Relaxed surfaces of Ac4La3Po8 (R-3m)

Miller indices refer to the conventional cell with roughly a = 9.5 Å, c = 23.2 Å. A slab's termination, or an adsorbate's site, needn't be the most stable one. Unless it was free, the lattice is the bulk crystal's, which may come from another functional.

A (01-12) slab (8 Ac, 6 La and 16 Po atoms), relaxed in r2SCAN+rVV10 with the first 15 atoms held:
30
Lattice="9.4879 0 0 0 9.4327 0 0 0 26.01" pbc="T T F"
Po 0 9.292 11.152
Po 4.744 9.29 11.244
Ac 2.372 2.275 11.286
Ac 7.116 2.275 11.286
Po 0 4.693 11.329
La 2.372 6.991 11.286
La 7.116 6.991 11.286
Po 4.744 4.691 11.421
La 0 4.606 14.631
Po 2.437 6.84 14.589
Po 7.05 6.84 14.589
Ac 0 9.322 14.631
Ac 4.744 9.322 14.631
Po 2.437 2.371 14.673
Po 7.05 2.371 14.673
Po 2.371 2.24 7.798
Po 7.117 2.24 7.798
Po 2.368 7.086 7.868
Po 7.12 7.086 7.868
Ac 0 4.666 8.08
Ac 4.744 4.667 8.116
La 4.744 9.371 8.103
La 2.352 2.189 17.794
La 7.135 2.189 17.794
Ac 2.367 6.926 17.808
Ac 7.121 6.926 17.808
Po 0 4.507 18.152
Po 4.744 9.341 18.223
Po 0 9.331 18.274
Po 4.744 4.498 18.379
